Relaxed surfaces of Pr3NbO4Br6 (P63/m)

Miller indices refer to the conventional cell with roughly a = 13.3 Å, c = 4.2 Å. A slab's termination, or an adsorbate's site, needn't be the most stable one. Unless it was free, the lattice is the bulk crystal's, which may come from another functional.

A (11-20) slab (24 Br, 4 Nb, 16 O and 12 Pr atoms), relaxed in r2SCAN+rVV10 with the first 34 atoms held:
56
Lattice="4.009 0 0 0 23.1326 0 0 0 31.5514" pbc="T T F"
Br 1.002 2.885 12.192
Nb 1.002 7.711 12.437
O 3.007 7.711 12.437
O 1.002 15.422 12.437
Nb 3.007 15.422 12.437
Br 3.007 20.248 12.681
O 1.002 5.957 13.131
Pr 3.007 4.715 13.539
O 1.002 9.189 13.609
Br 1.002 12.414 13.604
O 3.007 15.146 14.303
Pr 3.007 10.163 14.48
Br 1.002 17.936 14.458
Br 3.007 1.654 14.813
Br 1.002 21.902 15.058
Br 3.007 7.218 15.625
Pr 1.002 14.878 15.582
Br 1.002 4.348 15.926
Pr 3.007 19.821 15.969
Br 3.007 12.797 16.494
Br 1.002 9.912 16.738
Pr 1.002 1.403 17.071
Br 3.007 16.763 17.094
O 1.002 19.553 17.249
O 3.007 2.377 17.943
Br 3.007 22.285 17.947
Pr 1.002 6.851 18.013
O 3.007 5.609 18.421
Br 1.002 14.451 18.87
O 1.002 3.855 19.115
Nb 3.007 3.855 19.115
Nb 1.002 19.277 19.115
O 3.007 19.277 19.115
Br 3.007 8.681 19.359
Br 1.002 6.823 7.686
Br 1.002 10.458 8.28
Br 3.007 13.622 8.281
Br 3.007 19.038 9.212
Pr 3.007 8.364 9.259
Pr 1.002 12.958 10.379
O 1.002 7.979 10.583
Br 3.007 10.731 11.247
O 3.007 13.934 11.291
Pr 1.002 18.429 11.331
O 3.007 17.128 11.677
O 1.002 17.571 19.875
Pr 3.007 16.27 20.22
Br 1.002 0.835 20.304
O 1.002 20.765 20.261
O 3.007 3.588 20.969
Pr 3.007 21.74 21.173
Pr 1.002 3.202 22.293
Br 1.002 15.66 22.34
Br 3.007 1.108 23.271
Br 1.002 21.077 23.271
Br 3.007 4.743 23.865

A (11-20) slab (36 Br, 6 Nb, 24 O and 18 Pr atoms), relaxed in r2SCAN+rVV10 with the first 36 atoms held:
84
Lattice="4.009 0 0 0 23.1326 0 0 0 38.2292" pbc="T T F"
Br 3.007 1.654 14.813
Br 1.002 21.902 15.058
Br 3.007 7.218 15.625
Pr 1.002 14.878 15.582
Br 1.002 4.348 15.926
Pr 3.007 19.821 15.969
Br 3.007 12.797 16.494
Br 1.002 9.912 16.738
Pr 1.002 1.403 17.071
Br 3.007 16.763 17.094
O 1.002 19.553 17.249
O 3.007 2.377 17.943
Br 3.007 22.285 17.947
Pr 1.002 6.851 18.013
O 3.007 5.609 18.421
Br 1.002 14.451 18.87
O 1.002 3.855 19.115
Nb 3.007 3.855 19.115
Nb 1.002 19.277 19.115
O 3.007 19.277 19.115
Br 3.007 8.681 19.359
O 1.002 17.523 19.809
Pr 3.007 16.281 20.217
Br 1.002 0.848 20.282
O 1.002 20.755 20.287
O 3.007 3.579 20.981
Br 1.002 6.37 21.136
Pr 3.007 21.729 21.158
Br 3.007 13.221 21.491
Br 1.002 10.336 21.735
Pr 1.002 3.312 22.26
Br 3.007 18.784 22.303
Pr 3.007 8.254 22.647
Br 1.002 15.915 22.604
Br 3.007 1.231 23.172
Br 1.002 21.478 23.416
Br 1.002 6.784 7.692
Br 1.002 10.426 8.317
Br 3.007 13.615 8.286
Br 3.007 18.892 9.165
Pr 3.007 8.301 9.288
Pr 1.002 12.907 10.368
O 1.002 7.957 10.586
Br 3.007 10.673 11.29
O 3.007 13.841 11.306
Pr 1.002 18.379 11.308
O 3.007 17.09 11.709
Br 1.002 3.132 11.997
O 1.002 15.371 12.292
O 3.007 7.539 12.355
Nb 1.002 7.665 12.439
Nb 3.007 15.359 12.412
Br 3.007 20.283 12.585
O 1.002 5.938 13.181
Pr 3.007 4.68 13.561
O 1.002 9.153 13.599
Br 1.002 12.391 13.622
O 3.007 15.138 14.289
Br 1.002 17.937 14.442
Pr 3.007 10.165 14.496
Pr 1.002 12.968 23.733
Br 3.007 5.195 23.787
O 1.002 7.995 23.94
Br 3.007 10.742 24.607
O 3.007 13.98 24.63
Pr 1.002 18.453 24.668
O 3.007 17.195 25.048
Br 1.002 2.849 25.644
Nb 1.002 7.773 25.818
Nb 3.007 15.468 25.791
O 3.007 7.761 25.938
O 1.002 15.594 25.875
Br 3.007 20.001 26.232
O 1.002 6.043 26.521
Pr 3.007 4.754 26.921
O 1.002 9.292 26.923
Br 1.002 12.459 26.939
O 3.007 15.176 27.643
Pr 3.007 10.226 27.861
Pr 1.002 14.831 28.941
Br 1.002 4.24 29.064
Br 1.002 9.518 29.944
Br 3.007 12.707 29.913
Br 3.007 16.348 30.537
